Relaxed structures: C2/m BiSe2(10-1) on P21 Te2O5(10-1)

2 cells of BiSe2(10-1) on 3 of Te2O5(10-1), with [010] along [101]; the film is strained by +4.4% and −0.2% in the plane and −1.3% along its normal. The learned potential PET-MAD placed the film on the substrate, for up to three pairs of terminations. DFT then relaxed up to 6 Å on each side of the interface, with the rest of the substrate held and the rest of the film rigid, and the same atoms of each slab alone.

The interface (32 Bi, 120 O, 64 Se and 48 Te atoms), relaxed in r2SCAN+rVV10:
264
Lattice="0 8.3112 0 -14.0423 0 0 0 0 57.6" pbc="T T F"
O -10.282 1.357 6.948
O -5.601 1.357 6.948
O -0.921 1.357 6.948
O -10.734 6.88 7.46
O -6.053 6.88 7.46
O -1.373 6.88 7.46
Te -9.463 5.398 8.057
Te -4.783 5.398 8.057
Te -0.102 5.398 8.057
Te -9.876 0.156 8.202
Te -5.196 0.156 8.202
Te -0.515 0.156 8.202
O -13.217 7.078 8.502
O -8.536 7.078 8.502
O -3.855 7.078 8.502
O -12.45 4.603 8.706
O -7.769 4.603 8.706
O -3.088 4.603 8.706
O -13.224 1.357 9.029
O -8.544 1.357 9.029
O -3.863 1.357 9.029
O -10.889 0.047 9.808
O -6.208 0.047 9.808
O -1.527 0.047 9.808
O -10.103 5.278 9.905
O -5.422 5.278 9.905
O -0.742 5.278 9.905
O -11.181 2.749 10
O -6.5 2.749 10
O -1.819 2.749 10
Te -12.19 1.221 10.641
Te -7.51 1.221 10.641
Te -2.829 1.221 10.641
Te -11.768 4.508 10.561
Te -7.087 4.508 10.561
Te -2.406 4.508 10.561
O -13.06 8.001 11.284
O -8.379 8.001 11.284
O -3.698 8.001 11.284
O -13.3 2.595 11.501
O -8.619 2.595 11.501
O -3.938 2.595 11.501
O -10.991 1.174 12.193
O -6.311 1.174 12.193
O -1.63 1.174 12.193
O -10.682 4.062 12.345
O -6.001 4.062 12.345
O -1.32 4.062 12.345
Te -14.033 7.54 13.035
Te -9.352 7.54 13.035
Te -4.672 7.54 13.035
Te -9.866 2.538 13.065
Te -5.185 2.538 13.065
Te -0.505 2.538 13.065
O -13.604 0.985 13.662
O -8.923 0.985 13.662
O -4.242 0.985 13.662
O -12.39 6.898 13.657
O -7.709 6.898 13.657
O -3.029 6.898 13.657
O -13.332 3.644 14.032
O -8.651 3.644 14.032
O -3.97 3.644 14.032
O -10.992 2.309 14.61
O -6.311 2.309 14.61
O -1.63 2.309 14.61
O -11.264 4.969 14.98
O -6.583 4.969 14.98
O -1.902 4.969 14.98
O -10.05 7.367 14.985
O -5.369 7.367 14.985
O -0.688 7.367 14.985
Te -12.207 3.416 15.577
Te -7.526 3.416 15.577
Te -2.845 3.416 15.577
Te -11.693 6.725 15.607
Te -7.012 6.725 15.607
Te -2.331 6.725 15.607
O -13.058 1.897 16.228
O -8.377 1.897 16.228
O -3.696 1.897 16.228
O -13.318 4.744 16.476
O -8.637 4.744 16.476
O -3.957 4.744 16.476
O -10.978 3.344 17.095
O -6.297 3.344 17.095
O -1.616 3.344 17.095
O -10.717 6.191 17.343
O -6.036 6.191 17.343
O -1.356 6.191 17.343
Te -14.033 1.363 17.964
Te -9.352 1.363 17.964
Te -4.672 1.363 17.964
Te -9.866 4.672 17.993
Te -5.185 4.672 17.993
Te -0.505 4.672 17.993
O -12.39 0.721 18.585
O -7.709 0.721 18.585
O -3.029 0.721 18.585
O -13.604 3.119 18.591
O -8.923 3.119 18.591
O -4.242 3.119 18.591
O -13.332 5.778 18.961
O -8.651 5.778 18.961
O -3.97 5.778 18.961
O -10.992 4.443 19.538
O -6.311 4.443 19.538
O -1.63 4.443 19.538
O -10.05 1.189 19.914
O -5.369 1.189 19.914
O -0.688 1.189 19.914
O -11.264 7.102 19.908
O -6.583 7.102 19.908
O -1.902 7.102 19.908
Te -11.693 0.547 20.535
Te -7.012 0.547 20.535
Te -2.331 0.547 20.535
Te -12.207 5.549 20.506
Te -7.526 5.549 20.506
Te -2.845 5.549 20.506
O -3.679 4.017 21.121
O -13.066 4.011 21.151
O -8.337 4.02 21.164
O -13.365 6.878 21.335
O -8.614 6.879 21.448
O -3.942 6.894 21.407
O -1.6 5.493 22.039
O -11.02 5.533 22.064
O -6.277 5.493 22.055
O -5.991 0.016 22.291
O -1.367 0.045 22.282
O -10.645 0.061 22.297
Te -5.089 3.587 22.661
Te -0.244 3.574 22.728
Te -9.607 3.511 22.833
Te -0.459 6.852 22.901
Te -9.821 6.845 23.029
Te -5.125 6.829 22.985
O -3.532 2.535 23.313
O -8.108 2.528 23.43
O -4.229 5.169 23.418
O -12.819 2.606 23.468
O -13.613 5.209 23.504
O -8.941 5.191 23.532
O -13.198 7.96 23.707
O -3.829 7.844 23.932
O -8.505 7.854 23.996
O -5.8 3.558 24.474
O -1.439 6.66 24.504
O -1.259 3.499 24.627
O -6.166 6.639 24.587
O -10.932 6.725 24.568
O -10.43 3.423 24.653
O -6.332 1.084 24.854
O -11.201 1.032 25.139
O -2.098 0.991 25.122
Te -2.902 2.72 25.088
Te -12.117 2.741 25.324
Te -7.348 2.669 25.338
Te -12.361 7.834 25.457
Te -2.82 7.517 25.561
Te -7.362 7.857 25.564
O -13.561 1.196 25.858
O -3.414 5.896 26.18
O -8.344 0.984 26.318
O -8.102 6.401 26.53
O -4.051 0.36 26.613
O -1.442 7.47 26.933
Se -5.593 3.635 27.474
Bi -1.339 5.309 27.498
Se -5.423 7.942 27.545
Bi -0.563 1.23 27.795
Se -12.723 5.522 28.204
Se -12.557 3.002 28.421
Bi -7.522 5.822 28.595
Se -12.484 8.282 28.609
Se -9.144 3.638 28.958
Se -9.211 8.021 29.086
Bi -6.211 1.916 29.403
Se -1.561 6.071 29.996
Se -3.565 1.768 30.415
Se -3.855 5.93 30.509
Se -9.901 3.952 31.188
Bi -12.094 1.788 31.371
Bi -12.098 6.005 31.366
Se -9.867 7.989 31.361
Se -6.401 3.891 31.624
Se -6.434 7.972 31.694
Se -13.983 3.858 32.197
Se -14.024 8.087 32.219
Bi -3.82 3.837 32.511
Bi -3.877 8.074 32.542
Bi -7.423 1.784 33.515
Bi -7.423 5.939 33.515
Se -11.231 1.775 33.939
Se -11.231 5.93 33.939
Se -4.865 1.758 34.471
Se -4.865 5.914 34.471
Bi -13.134 3.842 34.788
Bi -13.134 7.998 34.788
Se -1.293 1.776 34.899
Se -1.293 5.932 34.899
Se -7.556 3.884 35.605
Se -7.556 8.039 35.605
Se -9.744 3.822 36.483
Se -9.744 7.978 36.483
Se -1.97 1.779 37.186
Se -1.97 5.934 37.186
Bi -4.164 3.845 37.304
Bi -4.164 8.001 37.304
Se -12.436 1.788 37.622
Se -12.436 5.944 37.622
Se -6.066 1.77 38.154
Se -6.066 5.926 38.154
Bi -9.88 1.761 38.575
Bi -9.88 5.916 38.575
Bi -13.521 3.861 39.444
Bi -13.521 8.017 39.444
Se -3.287 3.853 39.868
Se -3.287 8.008 39.868
Se -10.964 3.836 40.399
Se -10.964 7.991 40.399
Bi -5.19 1.765 40.717
Bi -5.19 5.92 40.717
Se -7.391 3.854 40.827
Se -7.391 8.01 40.827
Se -13.654 1.806 41.534
Se -13.654 5.961 41.534
Se -1.8 1.744 42.412
Se -1.8 5.9 42.412
Se -8.068 3.857 43.115
Se -8.068 8.012 43.115
Bi -10.263 1.768 43.232
Bi -10.263 5.923 43.232
Se -4.493 3.866 43.55
Se -4.493 8.022 43.55
Se -12.164 3.848 44.083
Se -12.164 8.004 44.083
Bi -1.936 3.838 44.503
Bi -1.936 7.994 44.503
Bi -5.577 1.784 45.372
Bi -5.577 5.939 45.372
Se -9.397 1.781 45.789
Se -9.397 5.937 45.789
Se -3.04 1.733 46.314
Se -3.04 5.889 46.314
Se -13.492 1.804 46.717
Bi -11.328 3.871 46.706
Se -13.492 5.959 46.717
Bi -11.328 8.027 46.706
Se -5.668 3.889 47.499
Se -5.668 8.045 47.499
Se -7.908 3.607 48.238
Se -7.908 7.763 48.238
Se -0.354 1.739 48.907
Se -0.354 5.894 48.907
Bi -2.568 3.767 48.976
Bi -2.568 7.922 48.976
Se -10.74 1.947 49.499
Se -10.74 6.103 49.499
Bi -8.322 1.571 50.095
Bi -8.322 5.727 50.095
Se -3.387 1.706 50.611
Se -3.387 5.862 50.611

The strained slab of C2/m BiSe2(10-1) alone (32 Bi and 64 Se atoms), relaxed in r2SCAN+rVV10:
96
Lattice="0 8.3112 0 -14.0423 0 0 0 0 38.4" pbc="T T F"
Se -0.704 4.884 7.18
Bi -3.827 5.78 7.386
Se -5.684 7.765 8.119
Se -13.838 2.971 8.243
Se -5.61 3.949 8.177
Bi -1.454 0.935 8.938
Se -1.864 5.784 9.164
Se -13.131 0.061 9.482
Se -8.797 3.812 9.679
Se -8.753 8.086 9.738
Bi -6.359 1.463 10.029
Bi -6.713 5.755 9.993
Se -3.256 1.792 11.081
Se -3.643 6.081 11.285
Se -9.791 3.945 11.838
Bi -12.049 1.784 11.854
Bi -12.034 5.993 11.913
Se -9.792 8.132 11.879
Se -6.231 3.809 12.273
Se -6.198 8.133 12.32
Se -13.949 3.95 12.715
Se -13.931 8.078 12.764
Bi -3.526 8.161 13.139
Bi -3.65 4.034 13.189
Bi -7.394 1.829 14.066
Bi -7.394 5.984 14.066
Se -11.202 1.82 14.491
Se -11.202 5.975 14.491
Se -4.836 1.803 15.022
Se -4.836 5.959 15.022
Bi -13.104 3.887 15.339
Bi -13.104 8.043 15.339
Se -1.264 1.821 15.45
Se -1.264 5.977 15.45
Se -7.526 3.929 16.157
Se -7.526 8.084 16.157
Se -9.715 3.867 17.035
Se -9.715 8.023 17.035
Se -1.941 1.824 17.738
Se -1.941 5.979 17.738
Bi -4.135 3.89 17.855
Bi -4.135 8.046 17.855
Se -12.407 1.833 18.173
Se -12.407 5.989 18.173
Se -6.037 1.815 18.705
Se -6.037 5.971 18.705
Bi -9.851 1.806 19.126
Bi -9.851 5.961 19.126
Bi -13.492 3.906 19.995
Bi -13.492 8.062 19.995
Se -3.258 3.897 20.419
Se -3.258 8.053 20.419
Se -10.935 3.881 20.951
Se -10.935 8.037 20.951
Bi -5.161 1.81 21.268
Bi -5.161 5.965 21.268
Se -7.362 3.899 21.379
Se -7.362 8.055 21.379
Se -13.625 1.851 22.085
Se -13.625 6.006 22.085
Se -1.771 1.789 22.963
Se -1.771 5.945 22.963
Se -8.039 3.902 23.666
Se -8.039 8.057 23.666
Bi -10.234 1.813 23.784
Bi -10.234 5.968 23.784
Se -4.463 3.911 24.102
Se -4.463 8.067 24.102
Se -12.135 3.893 24.634
Se -12.135 8.049 24.634
Bi -1.907 3.884 25.055
Bi -1.907 8.039 25.055
Bi -5.548 1.829 25.924
Bi -5.548 5.984 25.924
Se -9.368 1.826 26.34
Se -9.368 5.982 26.34
Se -3.011 1.778 26.865
Se -3.011 5.934 26.865
Se -13.463 1.849 27.268
Bi -11.299 3.916 27.258
Se -13.463 6.004 27.268
Bi -11.299 8.072 27.258
Se -5.639 3.934 28.051
Se -5.639 8.09 28.051
Se -7.879 3.652 28.789
Se -7.879 7.808 28.789
Se -0.325 1.784 29.458
Bi -2.538 3.812 29.527
Se -0.325 5.939 29.458
Bi -2.538 7.967 29.527
Se -10.711 1.992 30.05
Se -10.711 6.148 30.05
Bi -8.293 1.616 30.646
Bi -8.293 5.772 30.646
Se -3.357 1.752 31.163
Se -3.357 5.907 31.163
